Relaxed structures from a DFT study of an N vacancy near the interface of amorphous Al2O3 on amorphous Si3N4

They can include metastable forms and reference structures, such as a clean host or a free molecule. Learned potentials proposed many of the starting structures, and made any amorphous part.

A periodic cell (Al52N71O78Si54, charge -1), relaxed in r2SCAN:
255
Lattice="11 0 0 0 11 0 0 0 22.616" pbc="T T T"
O 8.48 3.651 0.076
O 0.032 4.74 0.198
Si 0.812 6.201 0.151
N 4.405 5.013 0.305
N 10.756 1.931 0.391
O 10.963 7.545 0.442
N 0.113 10.238 0.435
Si 5.663 1.96 0.486
Si 10.093 8.903 0.683
Si 5.874 4.279 0.766
Al 2 9.938 0.778
N 2.183 3.314 0.907
O 8.631 0.628 1.088
Si 3.056 1.835 1.133
Al 9.007 2.377 1.123
N 2.106 6.116 1.23
Si 3.074 4.711 1.328
N 6.794 9.348 1.325
N 1.929 0.641 1.381
Si 0.272 0.648 1.514
Si 3.248 7.382 1.459
N 8.77 6.054 1.668
N 6.115 0.943 1.834
Si 7.422 10.884 1.914
N 2.424 8.743 2.072
N 9.474 9.007 2.238
N 6.399 4.736 2.372
N 4.649 7.105 2.448
Si 5.827 8.473 2.49
N 3.954 1.952 2.596
Si 8.654 7.501 2.609
Si 8.121 4.751 2.653
N 8.861 3.183 2.788
Si 4.92 0.559 3.024
N 3.63 4.575 3.015
N 10.857 0.373 3.147
N 4.799 9.746 3.055
Si 5.074 5.533 3.185
N 7.071 7.592 3.302
Si 3.166 9.402 3.46
Si 9.625 10.173 3.558
N 8.026 10.846 3.593
Si 3.315 3.03 3.759
N 2.763 0.025 3.92
N 1.633 2.576 4.012
Si 1.268 0.906 4.07
N 9.446 7.257 4.058
N 0.35 5.005 4.176
Si 8.836 3.177 4.511
N 8.395 5.03 4.468
N 5.578 0.793 4.569
Si 10.108 5.87 4.715
Si 7.207 6.518 4.673
N 5.676 5.721 4.803
Si 7.188 0.493 4.96
Si 0.678 3.64 5.02
N 2.756 8.874 5.123
N 9.982 9.572 5.149
N 7.658 2.239 5.327
N 3.996 2.862 5.374
N 10.21 2.872 5.563
Si 9.298 8.036 5.588
Si 2.669 10.573 5.597
N 1.112 0.324 5.709
Si 4.859 1.454 5.918
N 7.597 7.542 5.977
N 10.218 6.753 6.233
N 7.176 10.366 6.335
Si 5.19 5.588 6.429
Si 10.837 10.472 6.354
N 1.481 3.789 6.55
Si 2.942 7.894 6.478
N 3.774 0.346 6.629
Si 3.149 3.505 6.723
N 4.618 7.3 6.722
Si 7.154 2.949 6.834
N 9.71 0.554 7.072
N 3.778 5.015 7.078
Si 7.149 8.72 7.076
N 6.01 1.699 7.213
Si 10.014 2.215 7.211
N 1.829 6.789 7.24
N 6.266 4.431 7.279
Si 8.329 10.742 7.543
Si 0.147 6.557 7.579
N 0.425 9.468 7.612
N 8.755 9.044 7.673
N 3.175 9.032 7.847
N 8.593 2.913 7.86
Si 3.499 0.882 8.23
N 3.467 2.577 8.15
Si 0.852 3.976 8.164
Si 4.537 8.048 8.248
Si 2.91 5.891 8.259
N 0.233 2.43 8.506
N 10.664 5.121 8.48
N 6.166 8.468 8.565
Si 10.139 8.902 8.609
Si 1.807 9.691 8.628
N 2.02 0.362 8.827
Si 6.235 1.159 8.843
N 10.671 7.419 8.984
N 7.581 0.083 9.05
Si 6.02 4.107 9.054
N 2.127 4.653 9.097
N 4.743 0.512 9.379
N 3.807 6.928 9.4
Si 8.267 3.278 9.515
N 6.674 2.589 9.612
Si 3.239 3.478 9.617
N 7.493 4.851 9.599
Si 1.171 1.576 9.696
N 4.649 4.348 10.023
Si 10.56 6.084 9.962
N 9.911 9.838 9.963
Si 6.19 8.473 10.296
N 1.601 9.18 10.262
Si 8.377 10.368 10.421
N 2.319 2.493 10.652
Al 3.059 8.154 10.717
N 9.343 3.115 10.843
Si 7.66 5.779 10.916
O 9.192 6.271 10.93
O 6.286 6.783 10.861
N 4.701 9.13 10.862
Si 0.297 10.079 10.947
Si 4.574 10.873 10.945
N 0.269 0.863 10.982
Al 4.559 5.845 11.052
O 0.693 5.939 11.077
N 7.489 9.069 11.188
N 8.635 0.487 11.638
Si 9.839 1.627 11.562
O 3.24 0.127 11.904
O 3.429 6.933 11.963
N 5.683 0.444 12.114
Al 2.671 1.775 12.313
O 7.67 4.992 12.444
O 10.997 9.606 12.415
Al 9.223 4.008 12.465
O 4.961 5.199 12.804
Al 0.951 5.794 12.769
Al 7.364 0.293 12.867
Al 7.335 8.436 12.953
O 4.017 2.78 13.073
O 9.844 2.324 13.189
O 10.575 4.713 13.28
Al 5.367 1.757 13.435
O 2.004 4.437 13.351
Al 4.783 10.223 13.386
Al 4.316 7.248 13.499
O 6.188 7.236 13.498
O 1.462 1.684 13.704
O 1.152 7.2 13.688
Al 9.977 9.664 13.73
Al 6.498 5.476 13.824
O 8.916 8.208 13.768
O 6.648 9.827 13.846
O 7.109 1.75 13.922
Al 0.643 3.34 13.905
Al 3.702 4.397 13.95
O 3.951 8.862 13.93
O 8.779 10.862 14.207
O 4.47 0.583 14.45
Al 8.838 1.663 14.827
O 3.839 6.152 14.802
O 0.315 9.812 14.897
Al 1.048 0.489 15.033
Al 0.923 8.151 15.042
O 5.968 4.224 15.112
O 7.894 5.901 15.062
Al 8.866 7.337 15.355
O 8.781 3.369 15.475
Al 7.52 10.211 15.514
O 10.543 1.2 15.678
O 0.589 3.493 15.673
O 3.414 3.653 15.66
O 10.56 7.347 15.953
O 2.38 0.064 16.097
Al 4.289 0.196 16.169
Al 7.481 4.503 16.172
O 2.241 8.234 16.2
Al 3.113 6.702 16.279
O 8.147 8.698 16.264
O 6.056 10.661 16.307
O 8.215 0.798 16.397
Al 4.979 3.401 16.502
O 1.74 5.638 16.548
Al 10.106 3.504 16.637
Al 1.989 3.893 16.68
O 4.88 1.696 16.88
Al 6.634 1.22 17.217
Al 0.172 6.255 17.221
Al 9.975 0.75 17.328
O 6.829 3.098 17.289
O 9.851 5.1 17.309
Al 2.394 9.665 17.27
O 6.761 5.581 17.507
O 4.056 10.034 17.57
O 4.13 6.759 17.701
O 9.656 2.417 17.958
O 9.613 10.123 18.001
O 4.587 4.097 18.092
Al 8.302 8.765 18.115
Al 5.849 6.861 18.234
O 6.388 8.498 18.244
O 0.555 0.702 18.321
O 1.518 3.365 18.301
O 1.412 9.172 18.599
O 6.77 0.255 18.728
O 9.159 7.279 18.675
Al 5.455 9.997 18.668
Al 6.35 4.177 18.767
O 0.94 6.343 18.802
Al 0.044 10.165 19.238
Al 1.491 1.847 19.386
O 7.952 4.409 19.423
Al 9.184 5.659 19.36
Al 3.681 6.177 19.36
Al 9.144 3.112 19.501
O 3.265 1.72 19.627
Al 4.015 3.282 19.598
O 10.355 4.383 19.796
Al 1.122 4.739 19.926
O 5.396 6.071 19.855
Al 1.33 7.724 19.881
O 8.169 9.209 19.859
O 2.977 4.716 19.982
Al 8.177 10.992 20.02
O 5.718 3.01 20.05
O 3.136 7.696 20.066
O 8.226 1.845 20.208
O 4.526 10.213 20.17
O 9.939 0.088 20.399
O 10.916 8.664 20.386
Al 9.276 8.047 20.599
O 1.45 0.544 20.729
O 1.098 3.125 20.944
Al 3.359 0.433 21.021
Al 6.694 1.807 21.078
O 9.02 6.343 21.065
O 1.155 6.262 21.165
Al 4.111 8.774 21.215
O 5.888 8.154 21.432
O 7.039 10.928 21.373
Al 10.978 0.507 21.685
Al 5.287 6.423 21.91
O 2.933 9.874 21.951
Al 7.046 9.318 22.134
O 8.843 8.767 22.226
O 6.717 5.429 22.352
N 4.08 1.452 22.455
Al 8.514 5.399 22.533
Si 0.779 3.287 22.575
O 3.901 7.58 22.567

A periodic cell (Al52N71O78Si54, charge +3), relaxed in HSE06:
255
Lattice="11 0 0 0 11 0 0 0 22.616" pbc="T T T"
Al 8.724 5.574 0.004
Si 0.837 3.325 0.058
N 4.688 4.656 0.146
Si 5.872 1.114 0.261
Si 0.92 6.215 0.272
N 10.986 10.325 0.267
O 0.086 4.782 0.371
N 10.727 2.022 0.473
O 8.299 3.85 0.455
O 0.191 7.629 0.586
Al 1.954 9.859 0.564
Si 6.495 4.287 0.654
Si 10.146 8.891 0.706
N 2.353 3.252 0.853
O 8.572 0.674 1.021
N 1.987 0.571 1.138
Si 3.137 1.746 1.127
N 2.332 6.014 1.17
Al 9.028 2.4 1.3
Si 3.292 4.612 1.31
N 6.893 9.22 1.314
Si 0.34 0.635 1.427
Si 3.388 7.346 1.371
N 8.926 6.117 1.739
N 6.109 0.672 1.826
N 2.554 8.736 1.903
Si 7.536 10.732 1.97
N 9.511 9.072 2.244
N 6.576 4.648 2.313
N 4.799 6.98 2.285
N 4.045 1.867 2.533
Si 5.914 8.37 2.48
Si 8.307 4.776 2.704
Si 8.739 7.546 2.675
N 9.008 3.205 2.893
N 3.821 4.486 2.951
N -0.001 0.341 3.074
Si 4.889 0.403 3.086
Si 5.24 5.457 3.143
N 4.859 9.599 3.076
N 7.145 7.535 3.319
Si 3.203 9.32 3.409
Si 9.743 10.194 3.59
N 8.14 10.873 3.597
Si 3.422 2.966 3.732
N 2.901 10.988 3.858
N 1.723 2.561 3.961
Si 1.373 0.888 4.054
N 9.543 7.315 4.1
N 0.411 5.008 4.177
N 5.657 0.76 4.542
N 8.487 5.065 4.498
Si 8.926 3.206 4.599
Si 10.209 5.92 4.745
Si 7.294 6.506 4.715
N 5.762 5.695 4.766
Si 7.27 0.511 4.976
Si 0.759 3.637 5.009
N 2.783 8.821 5.063
N 10.06 9.597 5.163
N 7.72 2.25 5.33
N 4.083 2.834 5.338
N 10.3 2.876 5.592
Si 2.768 10.512 5.577
N 1.212 0.259 5.652
Si 9.35 8.077 5.657
Si 4.939 1.429 5.905
N 7.646 7.558 5.992
N 10.277 6.777 6.256
N 7.268 10.382 6.33
Si 5.245 5.582 6.402
Si 10.918 10.475 6.372
N 1.572 3.76 6.516
Si 2.975 7.864 6.454
N 3.846 0.323 6.597
Si 3.234 3.488 6.697
N 4.66 7.291 6.694
Si 7.203 2.944 6.846
N 3.833 5.011 7.041
N 9.801 0.565 7.082
Si 7.199 8.746 7.086
N 6.076 1.676 7.192
Si 10.08 2.226 7.237
N 6.309 4.424 7.249
N 1.874 6.774 7.236
Si 0.202 6.564 7.598
N 8.833 9.045 7.643
N 0.469 9.446 7.625
Si 8.415 10.755 7.55
N 3.204 9.032 7.794
N 8.644 2.916 7.855
N 3.55 2.568 8.12
Si 0.941 3.964 8.128
Si 3.552 0.872 8.204
Si 2.975 5.882 8.239
Si 4.577 8.056 8.216
N 10.746 5.105 8.45
N 0.3 2.439 8.494
N 6.198 8.504 8.548
Si 10.187 8.896 8.64
Si 1.851 9.693 8.622
N 2.066 0.363 8.795
Si 6.287 1.153 8.831
Si 6.044 4.113 9.02
N 10.665 7.389 9.015
N 7.645 0.087 9.052
N 2.195 4.641 9.073
N 4.789 0.51 9.358
N 3.845 6.948 9.377
Si 8.297 3.286 9.501
N 6.707 2.601 9.575
Si 3.301 3.463 9.594
N 7.51 4.869 9.565
Si 1.216 1.573 9.684
Si 10.642 6.017 9.938
N 4.69 4.369 10.001
N 9.938 9.822 9.998
Si 6.203 8.518 10.284
N 1.627 9.2 10.26
Si 8.414 10.386 10.45
N 2.385 2.467 10.618
Al 3.085 8.174 10.695
N 9.369 3.122 10.833
O 6.291 6.831 10.83
Si 7.609 5.804 10.878
N 4.714 9.154 10.85
Si 4.608 10.893 10.925
N 0.296 0.89 10.974
Al 4.555 5.87 11.026
O 9.263 6.002 10.984
Si 0.331 10.109 10.967
O 0.733 5.891 11.086
N 7.493 9.097 11.212
Si 9.87 1.667 11.614
N 8.686 0.483 11.69
O 3.427 6.957 11.947
O 3.301 0.121 11.969
N 5.71 0.463 12.095
Al 9.299 4.397 12.153
Al 2.659 1.784 12.301
O 7.616 5.088 12.418
O 0.062 9.688 12.469
O 4.944 5.216 12.796
Al 0.948 5.807 12.791
Al 7.363 0.306 12.879
O 4.019 2.788 13.013
Al 7.267 8.485 12.983
O 9.937 2.298 13.226
O 1.939 4.414 13.337
O 10.532 4.764 13.279
Al 4.669 10.301 13.339
Al 5.391 1.799 13.372
Al 4.277 7.297 13.496
O 6.144 7.266 13.52
O 1.45 1.71 13.694
O 1.082 7.198 13.738
Al 9.916 9.72 13.69
Al 3.652 4.409 13.839
Al 6.476 5.514 13.822
O 8.868 8.255 13.786
O 7.112 1.79 13.913
Al 0.516 3.321 13.854
O 3.928 8.91 13.941
O 6.601 9.87 13.912
O 8.728 10.897 14.26
O 4.588 0.641 14.48
Al 8.814 1.733 14.745
O 3.751 6.186 14.774
Al 0.963 0.507 14.955
O 0.173 9.823 14.969
O 5.993 4.283 15.144
O 7.863 5.953 15.125
Al 0.822 8.166 15.066
Al 8.827 7.391 15.365
O 3.425 3.64 15.505
Al 7.426 10.25 15.54
O 8.709 3.344 15.607
O 10.472 1.271 15.669
O 0.501 3.596 15.667
O 2.364 0.067 15.887
O 10.499 7.291 16.03
Al 4.168 0.266 16.137
Al 7.466 4.55 16.221
O 2.13 8.266 16.233
Al 3.096 6.786 16.26
O 8.134 8.763 16.323
Al 4.956 3.454 16.399
O 8.137 0.791 16.46
Al 2.021 3.871 16.491
O 5.987 10.622 16.563
Al 10.064 3.411 16.693
O 1.81 5.618 16.757
O 4.79 1.752 16.914
Al 9.87 0.614 17.226
Al 0.151 6.163 17.239
Al 2.167 9.802 17.222
Al 6.562 1.314 17.259
O 6.721 3.136 17.363
O 9.781 5.025 17.457
O 4.223 6.858 17.627
O 3.841 10.177 17.58
O 6.841 5.582 17.661
O 0.684 0.249 17.832
O 4.445 4.239 17.922
O 1.916 2.892 17.987
O 9.839 2.243 18.09
Al 5.897 6.912 18.248
Al 8.213 8.83 18.153
O 9.478 10.15 18.246
O 6.407 8.579 18.342
Al 5.397 10.079 18.399
O 1.429 9.047 18.651
Al 6.179 4.203 18.84
O 6.621 0.486 18.864
O 0.577 6.332 18.933
O 8.823 7.34 18.899
Al 1.314 1.483 18.969
Al 3.471 3.162 19.036
Al 3.669 6.04 19.153
Al 0.065 10.039 19.178
Al 9.115 5.525 19.317
Al 9.179 2.904 19.636
O 7.863 4.108 19.561
O 2.944 1.461 19.712
O 2.704 4.696 19.7
O 5.368 5.97 19.824
O 10.302 4.234 19.856
Al 1.274 7.686 19.881
O 5.058 3.169 20.006
O 3.106 7.527 19.971
O 4.654 10.093 20.061
O 0.369 0.537 20.236
Al 0.958 4.845 20.178
Al 7.583 0.212 20.297
O 8.05 9.508 20.342
O 10.821 8.697 20.39
O 8.911 1.397 20.65
Al 9.213 8.004 20.612
Al 3.596 0.277 20.866
Al 4.108 8.63 21.023
O 1.14 3.259 21.1
O 9.175 6.252 21.051
O 1.149 6.307 21.27
O 5.925 8.087 21.337
Al 10.362 0.759 21.667
Al 4.712 3.14 21.696
O 2.847 9.833 21.665
O 6.62 0.091 21.799
Al 5.384 6.384 21.777
Al 7.112 9.151 22.116
N 4.213 1.385 22.313
O 6.904 5.616 22.307
O 8.889 8.506 22.337
O 3.959 7.464 22.428
O 6.301 2.707 22.526

A periodic cell (Al52N71O78Si54, charge +2, net moment 1 μB), relaxed in HSE06:
255
Lattice="11 0 0 0 11 0 0 0 22.616" pbc="T T T"
Si 0.823 3.315 0.098
O 6.368 2.793 0.158
Si 0.887 6.259 0.244
Si 5.808 1.181 0.282
O 0.006 4.817 0.338
N 4.453 4.925 0.305
N 0.053 10.322 0.304
N 10.764 1.986 0.485
O 0.051 7.603 0.511
Al 2.003 9.941 0.589
Si 10.124 8.941 0.693
Si 5.934 4.336 0.767
N 2.268 3.29 0.967
O 8.591 0.625 1.051
Si 3.162 1.799 1.106
Al 9 2.361 1.115
N 1.994 0.625 1.221
N 2.181 6.096 1.276
Si 3.135 4.688 1.394
Si 3.305 7.39 1.402
N 6.876 9.233 1.355
Si 0.349 0.646 1.474
N 8.792 6.046 1.665
N 6.121 0.713 1.846
N 2.496 8.789 1.931
Si 7.513 10.759 1.985
N 9.503 9.037 2.241
N 6.427 4.698 2.329
N 4.692 7.061 2.373
Si 5.861 8.409 2.504
N 4.048 1.928 2.553
Si 8.674 7.517 2.611
N 8.846 3.207 2.728
Si 8.145 4.78 2.683
N 3.698 4.548 3.037
N 10.964 0.33 3.103
Si 4.895 0.459 3.07
N 4.829 9.655 3.079
Si 5.108 5.53 3.199
N 7.096 7.519 3.299
Si 3.18 9.361 3.418
Si 9.717 10.167 3.586
N 8.118 10.845 3.62
Si 3.379 2.981 3.748
N 2.866 0.015 3.879
N 1.691 2.552 3.978
Si 1.341 0.886 4.065
N 0.349 4.965 4.112
N 9.474 7.261 4.05
Si 8.872 3.171 4.488
N 8.42 5.023 4.45
N 5.63 0.762 4.556
Si 10.159 5.877 4.696
Si 7.256 6.506 4.702
N 5.719 5.714 4.791
Si 7.239 0.493 4.98
Si 0.717 3.623 4.984
N 2.773 8.839 5.075
N 10.053 9.552 5.152
N 7.689 2.244 5.298
N 4.044 2.834 5.354
N 10.248 2.849 5.513
Si 9.335 8.035 5.607
Si 2.741 10.53 5.583
N 1.181 0.267 5.67
Si 4.909 1.434 5.909
N 7.637 7.546 5.981
N 10.264 6.736 6.208
N 7.231 10.361 6.337
Si 5.216 5.581 6.424
Si 10.891 10.458 6.361
N 1.516 3.779 6.505
Si 2.962 7.874 6.458
N 3.826 0.323 6.609
Si 3.184 3.49 6.698
N 4.642 7.289 6.709
Si 7.185 2.949 6.821
N 9.759 0.553 7.045
N 3.801 5.005 7.049
Si 7.188 8.724 7.09
N 6.063 1.679 7.185
Si 10.049 2.215 7.184
N 1.855 6.777 7.22
N 6.29 4.426 7.256
Si 8.386 10.74 7.545
Si 0.178 6.547 7.571
N 0.453 9.461 7.625
N 8.808 9.039 7.656
N 8.629 2.921 7.823
N 3.193 9.027 7.811
N 3.508 2.566 8.12
Si 0.892 3.968 8.129
Si 3.534 0.871 8.209
Si 2.943 5.884 8.239
Si 4.561 8.048 8.232
N 0.271 2.424 8.464
N 10.701 5.107 8.456
N 6.19 8.475 8.56
Si 10.173 8.893 8.628
Si 1.836 9.687 8.627
N 2.055 0.356 8.806
Si 6.277 1.15 8.823
Si 6.037 4.107 9.031
N 10.682 7.396 8.972
N 7.629 0.08 9.05
N 2.16 4.639 9.066
N 4.778 0.512 9.357
N 3.828 6.933 9.383
Si 8.29 3.289 9.476
N 6.703 2.593 9.567
Si 3.271 3.467 9.589
N 7.502 4.856 9.58
Si 1.195 1.572 9.665
Si 10.592 6.055 9.944
N 4.671 4.351 10.005
N 9.924 9.798 10.002
Si 6.199 8.479 10.298
N 1.619 9.19 10.265
Si 8.395 10.36 10.442
N 2.351 2.476 10.616
Al 3.075 8.154 10.702
N 9.354 3.105 10.805
N 4.707 9.141 10.85
Si 7.663 5.779 10.903
O 9.228 6.179 10.935
O 6.301 6.793 10.857
Si 4.603 10.884 10.921
N 0.278 0.876 10.952
Al 4.571 5.852 11.034
Si 0.318 10.092 10.963
O 0.727 5.945 11.058
N 7.481 9.083 11.217
Si 9.848 1.637 11.551
N 8.671 0.465 11.675
O 3.292 0.133 11.951
O 3.442 6.937 11.951
N 5.71 0.454 12.091
Al 2.653 1.792 12.293
Al 9.23 4.068 12.373
O 7.656 5.013 12.442
O 0.058 9.7 12.473
O 4.961 5.206 12.822
Al 0.919 5.829 12.757
Al 7.365 0.302 12.882
Al 7.295 8.472 12.987
O 3.999 2.786 13.06
O 9.824 2.374 13.173
O 10.541 4.754 13.25
O 1.96 4.462 13.333
Al 4.699 10.271 13.33
Al 5.377 1.783 13.381
O 6.174 7.249 13.525
Al 4.303 7.27 13.492
O 1.409 1.74 13.671
O 1.064 7.208 13.725
Al 9.931 9.719 13.71
Al 6.501 5.5 13.835
O 8.879 8.265 13.822
O 7.107 1.795 13.907
Al 0.579 3.388 13.884
Al 3.655 4.426 13.886
O 3.951 8.884 13.92
O 6.621 9.859 13.91
O 8.743 10.906 14.245
O 4.59 0.604 14.461
Al 8.799 1.718 14.782
O 3.76 6.185 14.785
Al 0.984 0.524 14.958
O 0.198 9.838 14.973
O 7.891 5.957 15.128
Al 0.844 8.175 15.063
O 6.005 4.285 15.176
Al 8.833 7.411 15.412
O 8.763 3.359 15.573
O 3.409 3.688 15.59
Al 7.44 10.223 15.556
O 10.495 1.289 15.664
O 0.526 3.646 15.667
O 2.4 0.082 15.862
O 10.521 7.306 16.032
Al 4.218 0.251 16.133
Al 7.514 4.547 16.211
O 2.179 8.295 16.193
Al 3.101 6.793 16.265
O 8.158 0.781 16.428
Al 4.955 3.455 16.435
O 8.155 8.775 16.38
Al 2.004 3.888 16.608
O 5.996 10.586 16.552
Al 10.104 3.409 16.714
O 4.904 1.746 16.816
O 1.814 5.658 16.803
Al 9.916 0.636 17.239
Al 0.147 6.172 17.236
Al 2.17 9.826 17.211
Al 6.616 1.303 17.257
O 6.86 3.13 17.365
O 9.779 5.034 17.458
O 6.829 5.598 17.632
O 4.214 6.809 17.636
O 3.836 10.227 17.616
O 0.781 0.292 17.844
O 9.766 2.245 18.071
O 1.639 3.02 18.073
O 4.553 4.093 18.058
O 9.559 10.178 18.23
Al 5.893 6.919 18.273
O 6.383 8.576 18.336
Al 8.205 8.901 18.268
Al 5.403 10.085 18.436
O 1.381 8.986 18.57
Al 6.315 4.209 18.73
O 6.643 0.453 18.842
O 8.85 7.364 18.932
Al 1.517 1.532 18.976
O 0.495 6.304 18.963
Al 3.659 6.136 19.215
Al 0.136 10.079 19.17
Al 9.314 5.601 19.361
Al 3.897 3.276 19.548
O 3.182 1.606 19.719
Al 9.235 2.823 19.691
O 7.932 4.288 19.656
O 2.824 4.719 19.796
O 10.352 4.192 19.867
O 5.327 6.117 19.861
Al 1.225 7.69 19.88
O 3.047 7.599 19.98
O 4.675 10.095 20.102
O 5.598 3.361 20.181
Al 1.036 4.753 20.165
O 8.013 9.518 20.207
Al 7.642 0.298 20.308
O 0.703 0.5 20.26
O 10.825 8.744 20.401
O 9.217 1.167 20.614
Al 9.196 8.058 20.635
Al 3.673 0.337 20.935
O 9.226 6.295 21.113
Al 4.07 8.667 21.07
O 1.18 3.241 21.154
Al 7.124 3.573 21.226
O 1.168 6.273 21.254
O 5.904 8.063 21.473
Al 10.622 0.706 21.64
O 2.83 9.883 21.662
O 6.66 0.161 21.822
Al 5.281 6.347 21.806
O 6.761 5.194 22.146
Al 7.06 9.214 22.159
O 8.852 8.679 22.299
N 4.202 1.273 22.423
O 8.672 3.608 22.397
O 3.844 7.517 22.454
Al 9.092 5.346 22.61
